Relaxed structures from a DFT study of the reaction O-H* + SiMe3(NMe2) → O-SiMe3* + HNMe2 (first ligand exchange) on 4H-SiC(0001), with one OH on each top Si atom

They can include metastable forms and reference structures, such as a clean host or a free molecule. Learned potentials proposed many of the starting structures, and made any amorphous part.

A slab (C51H32O12Si49), relaxed in r2SCAN+rVV10 with the first 36 atoms held:
144
Lattice="10.6518 0 0 -5.3259 9.2248 0 0 0 30" pbc="T T F"
H 0 0 6
H 5.326 0 6
H 2.663 1.538 6
H 7.989 1.538 6
H 0 3.075 6
H 5.326 3.075 6
H -2.663 4.613 6
H 2.663 4.613 6
H 0 6.15 6
H 5.326 6.15 6
H -2.663 7.688 6
H 2.663 7.688 6
C 0 0 7.098
C 5.326 0 7.098
C 2.663 1.537 7.098
C 7.989 1.537 7.098
C 0 3.075 7.098
C 5.326 3.075 7.098
C -2.663 4.612 7.098
C 2.663 4.612 7.098
C 0 6.15 7.098
C 5.326 6.15 7.098
C -2.663 7.687 7.098
C 2.663 7.687 7.098
Si 3.551 0 7.729
Si 8.877 0 7.729
Si 0.888 1.537 7.729
Si 6.214 1.537 7.729
Si -1.775 3.075 7.729
Si 3.551 3.075 7.729
Si 0.888 4.612 7.729
Si 6.213 4.612 7.729
Si -1.775 6.15 7.729
Si 3.551 6.15 7.729
Si -4.438 7.687 7.729
Si 0.888 7.687 7.729
C 3.55 0 9.616
C 8.878 0.001 9.618
C 0.887 1.535 9.618
C 6.215 1.538 9.615
C -1.775 3.077 9.616
C 3.55 3.074 9.617
C 0.888 4.609 9.615
C 6.212 4.613 9.618
C -1.777 6.152 9.616
C 3.551 6.15 9.616
C 0.89 7.687 9.616
C 6.212 7.687 9.618
Si 5.327 0.001 10.239
Si 2.662 1.536 10.248
Si 7.991 1.54 10.246
Si -0.001 3.072 10.246
Si 5.326 3.073 10.245
Si -2.665 4.615 10.244
Si 2.664 4.613 10.243
Si 0.001 6.147 10.239
Si -2.666 7.69 10.248
Si 2.667 7.688 10.247
Si 5.324 6.151 10.25
Si -5.326 9.223 10.252
C 5.327 -0.001 12.117
C 2.661 1.537 12.134
C 7.993 1.543 12.129
C -0.001 3.069 12.131
C 5.325 3.071 12.129
C -2.666 4.617 12.126
C 2.664 4.615 12.124
C 0.001 6.144 12.117
C 5.324 6.15 12.138
C -2.666 7.693 12.132
C 2.669 7.69 12.132
C 5.327 9.221 12.14
Si -0.883 7.684 12.745
Si 1.77 0.004 12.785
Si 7.102 0.006 12.752
Si 4.437 1.53 12.76
Si 9.766 1.529 12.777
Si 1.777 3.08 12.758
Si 7.101 3.079 12.762
Si -0.89 4.609 12.753
Si 4.438 4.607 12.765
Si -3.552 6.155 12.766
Si 1.775 6.153 12.754
Si 4.443 7.689 12.786
C 7.104 0.014 14.633
C 1.781 3.09 14.645
C -0.889 4.603 14.64
C 1.775 6.157 14.644
C -0.874 7.677 14.618
C 1.774 0.009 14.691
C 4.439 1.521 14.655
C 9.769 1.523 14.678
C 7.103 3.087 14.654
C 4.441 4.596 14.656
C -3.549 6.16 14.659
C 4.446 7.684 14.695
Si 0.011 3.072 15.241
Si 0.003 6.139 15.244
Si 2.652 7.696 15.246
Si 0.005 9.209 15.245
Si 7.99 1.548 15.259
Si 2.67 1.557 15.265
Si 5.334 3.055 15.263
Si -2.653 4.625 15.261
Si 2.671 4.63 15.259
Si 5.336 6.13 15.28
Si -2.64 7.687 15.255
Si -5.32 9.218 15.357
O 8.027 1.568 16.916
O 2.762 1.665 16.917
O 5.426 2.969 16.914
O 0.15 3.062 16.884
O -2.543 4.661 16.912
O 2.762 4.706 16.911
O 5.431 6.012 16.926
O 0.079 6.095 16.896
O -2.575 7.602 16.888
O 2.51 7.679 16.889
O -0.049 9.188 16.901
O 5.286 9.221 16.99
H 7.218 1.958 17.287
H 2.02 2.165 17.291
H 4.648 2.542 17.307
H 1.995 5.146 17.31
H 7.338 5.078 17.328
H 4.659 5.559 17.299
H -0.734 5.737 17.288
H -1.956 8.23 17.287
H 2.977 8.396 17.336
H 0.526 8.501 17.273
H -0.659 2.829 17.358
Si -5.298 9.203 18.652
H 2.491 0.071 18.996
H 4.045 7.07 18.959
H 9.364 2.073 19.1
H -3.431 7.632 19.13
H 0.453 2.394 19.262
H 3.042 8.475 19.348
C -3.658 8.673 19.35
C -0.33 1.651 19.415
C 4.057 8.071 19.386
H 4.309 7.978 20.447
H -3.724 8.794 20.435
H -0.403 1.479 20.493

A slab (C51H32O12Si49), relaxed in r2SCAN+rVV10 with the first 36 atoms held:
144
Lattice="10.6518 0 0 -5.3259 9.2248 0 0 0 30" pbc="T T F"
H 0 0 6
H 5.326 0 6
H 2.663 1.538 6
H 7.989 1.538 6
H 0 3.075 6
H 5.326 3.075 6
H -2.663 4.613 6
H 2.663 4.613 6
H 0 6.15 6
H 5.326 6.15 6
H -2.663 7.688 6
H 2.663 7.688 6
C 0 0 7.098
C 5.326 0 7.098
C 2.663 1.537 7.098
C 7.989 1.537 7.098
C 0 3.075 7.098
C 5.326 3.075 7.098
C -2.663 4.612 7.098
C 2.663 4.612 7.098
C 0 6.15 7.098
C 5.326 6.15 7.098
C -2.663 7.687 7.098
C 2.663 7.687 7.098
Si 3.551 0 7.729
Si 8.876 0 7.729
Si 0.888 1.537 7.729
Si 6.214 1.537 7.729
Si -1.775 3.075 7.729
Si 3.551 3.075 7.729
Si 0.888 4.612 7.729
Si 6.214 4.612 7.729
Si -1.775 6.15 7.729
Si 3.551 6.15 7.729
Si -4.438 7.687 7.729
Si 0.888 7.687 7.729
C 3.551 0.001 9.616
C 8.878 0.001 9.618
C 0.887 1.535 9.619
C 6.216 1.538 9.616
C -1.775 3.077 9.616
C 3.551 3.073 9.616
C 0.888 4.609 9.616
C 6.212 4.613 9.618
C -1.776 6.152 9.616
C 3.551 6.151 9.617
C -4.439 7.687 9.619
C 0.89 7.686 9.616
Si 5.328 0 10.242
Si 2.662 1.536 10.248
Si 7.992 1.54 10.248
Si 0 3.071 10.248
Si 5.326 3.074 10.245
Si -2.664 4.615 10.243
Si 2.664 4.612 10.242
Si 0 6.148 10.239
Si 5.324 6.151 10.25
Si -2.664 7.69 10.247
Si 2.666 7.689 10.249
Si 5.326 9.223 10.253
C 2.661 1.537 12.133
C 7.993 1.542 12.132
C -0.001 3.068 12.133
C 5.326 3.071 12.127
C -2.665 4.617 12.124
C 2.666 4.614 12.122
C 0 6.145 12.117
C 5.324 6.151 12.136
C -2.665 7.694 12.132
C 2.668 7.692 12.133
C 0.002 9.223 12.121
C 5.326 9.22 12.141
Si -0.883 7.683 12.749
Si 1.77 0.005 12.782
Si 7.102 0.007 12.76
Si 4.438 1.531 12.76
Si 9.766 1.527 12.781
Si 1.778 3.08 12.759
Si 7.101 3.08 12.761
Si -0.889 4.608 12.753
Si 4.439 4.608 12.763
Si -3.551 6.155 12.761
Si 1.775 6.152 12.751
Si 4.441 7.688 12.788
C 7.104 0.019 14.645
C 1.785 3.091 14.647
C -0.886 4.602 14.64
C 1.778 6.157 14.63
C -0.874 7.674 14.631
C 1.771 0.011 14.687
C 4.442 1.522 14.651
C 9.771 1.521 14.684
C 7.105 3.09 14.65
C 4.446 4.599 14.655
C -3.544 6.164 14.652
C 4.444 7.681 14.698
Si 0.015 3.071 15.244
Si 0.015 6.134 15.246
Si -2.636 7.698 15.242
Si 2.675 1.558 15.266
Si 7.994 1.554 15.271
Si 5.337 3.057 15.258
Si -2.65 4.627 15.255
Si 2.675 4.635 15.255
Si 5.342 6.132 15.27
Si 2.654 7.699 15.261
Si 0.012 9.208 15.251
Si 5.328 9.215 15.36
O 8.046 1.625 16.918
O 2.775 1.67 16.919
O 5.435 2.979 16.91
O 0.154 3.057 16.887
O -2.537 4.679 16.907
O 2.776 4.717 16.906
O 5.475 6.04 16.92
O 0.11 6.073 16.895
O -2.44 7.721 16.881
O 2.63 7.712 16.893
O 0.088 9.133 16.904
O -5.267 9.193 16.995
H 7.226 1.98 17.297
H 2.023 2.156 17.293
H 4.637 2.597 17.309
H 7.296 4.989 17.324
H 2 5.145 17.303
H -0.701 5.735 17.304
H 4.673 5.678 17.329
H 1.825 8.106 17.262
H -0.696 8.706 17.285
H -0.663 2.832 17.353
H -3.22 7.943 17.401
Si 5.262 9.185 18.653
H 3.951 7.066 18.967
H -2.897 9.21 19.042
H 9.324 2.084 19.065
H 0.417 2.364 19.265
H -3.545 7.571 19.286
H 2.964 8.489 19.285
C -0.389 1.643 19.403
C 3.964 8.069 19.385
C -3.756 8.638 19.397
H -0.492 1.473 20.48
H 4.192 7.995 20.454
H -3.841 8.818 20.473

A slab (C51H32O12Si49), relaxed in r2SCAN+rVV10 with the first 36 atoms held:
144
Lattice="10.6518 0 0 -5.3259 9.2248 0 0 0 30" pbc="T T F"
H 0 0 6
H 5.326 0 6
H 2.663 1.538 6
H 7.989 1.538 6
H 0 3.075 6
H 5.326 3.075 6
H -2.663 4.613 6
H 2.663 4.613 6
H 0 6.15 6
H 5.326 6.15 6
H -2.663 7.688 6
H 2.663 7.688 6
C 0 0 7.098
C 5.326 0 7.098
C 2.663 1.537 7.098
C 7.989 1.537 7.098
C 0 3.075 7.098
C 5.326 3.075 7.098
C -2.663 4.612 7.098
C 2.663 4.612 7.098
C 0 6.15 7.098
C 5.326 6.15 7.098
C -2.663 7.687 7.098
C 2.663 7.687 7.098
Si 3.551 0 7.729
Si 8.877 0 7.729
Si 0.888 1.537 7.729
Si 6.214 1.537 7.729
Si -1.775 3.075 7.729
Si 3.551 3.075 7.729
Si 0.888 4.612 7.729
Si 6.213 4.612 7.729
Si -1.775 6.15 7.729
Si 3.551 6.15 7.729
Si -4.438 7.687 7.729
Si 0.888 7.687 7.729
C 3.551 0.001 9.616
C 8.878 0.002 9.618
C 0.887 1.535 9.618
C 6.216 1.538 9.616
C -1.775 3.077 9.616
C 3.551 3.073 9.616
C 0.888 4.609 9.615
C 6.212 4.613 9.617
C -1.777 6.152 9.615
C 3.551 6.151 9.616
C 0.89 7.687 9.616
C 6.213 7.687 9.618
Si 5.328 0 10.242
Si 2.662 1.536 10.247
Si 7.991 1.54 10.247
Si -0.001 3.071 10.247
Si 5.326 3.074 10.245
Si -2.665 4.615 10.243
Si 2.664 4.612 10.242
Si 0 6.148 10.239
Si 5.324 6.151 10.25
Si -2.665 7.69 10.247
Si 2.666 7.689 10.248
Si 5.326 9.223 10.252
C 2.661 1.537 12.132
C 7.993 1.542 12.131
C -0.001 3.068 12.132
C 5.326 3.071 12.128
C -2.666 4.617 12.125
C 2.666 4.613 12.121
C 0 6.145 12.115
C 5.324 6.151 12.136
C -2.665 7.693 12.132
C 2.667 7.692 12.133
C 0.002 9.224 12.122
C 5.326 9.22 12.139
Si 1.775 6.151 12.749
Si -0.883 7.683 12.749
Si 1.769 0.005 12.781
Si 7.102 0.008 12.761
Si 4.437 1.531 12.761
Si 9.766 1.527 12.779
Si 1.778 3.08 12.758
Si 7.101 3.08 12.762
Si -0.89 4.609 12.752
Si 4.439 4.608 12.764
Si -3.551 6.155 12.762
Si 4.441 7.688 12.787
C 7.106 0.02 14.648
C 1.785 3.09 14.646
C -0.887 4.603 14.638
C 1.777 6.155 14.627
C -0.873 7.674 14.63
C 1.771 0.011 14.685
C 4.441 1.522 14.652
C 9.772 1.52 14.681
C 7.106 3.089 14.652
C 4.446 4.599 14.657
C -3.545 6.164 14.654
C 4.444 7.682 14.696
Si 0.014 3.071 15.24
Si 0.014 6.133 15.244
Si -2.635 7.699 15.241
Si 2.674 1.557 15.267
Si 7.998 1.554 15.273
Si 5.337 3.056 15.26
Si -2.65 4.627 15.256
Si 2.674 4.634 15.255
Si 5.339 6.134 15.272
Si 2.654 7.696 15.255
Si 0.012 9.207 15.253
Si 5.329 9.216 15.358
O 8.07 1.633 16.922
O 2.769 1.661 16.92
O 5.44 2.978 16.911
O 0.141 3.056 16.883
O -2.542 4.682 16.908
O 2.768 4.712 16.906
O 0.111 6.069 16.894
O 5.465 6.053 16.923
O -2.437 7.729 16.879
O 2.634 7.695 16.886
O 0.09 9.131 16.905
O -5.265 9.2 16.995
H 7.256 1.991 17.31
H 2.014 2.143 17.294
H 4.643 2.599 17.315
H -0.674 2.796 17.334
H 7.29 4.99 17.323
H 1.986 5.131 17.3
H -0.699 5.726 17.302
H 4.653 5.72 17.337
H 1.827 8.075 17.265
H -0.698 8.71 17.285
H -3.219 7.948 17.399
Si 5.258 9.187 18.653
H 3.675 7.283 19.061
H -1.021 2.218 19.201
H 0.75 2.304 19.192
H -3.789 7.296 19.153
H 2.854 8.843 19.153
H -2.946 8.864 19.194
C -0.104 1.668 19.423
C 3.782 8.318 19.377
C -3.889 8.355 19.405
H -0.1 1.499 20.504
H 3.924 8.336 20.463
H -4.036 8.4 20.488
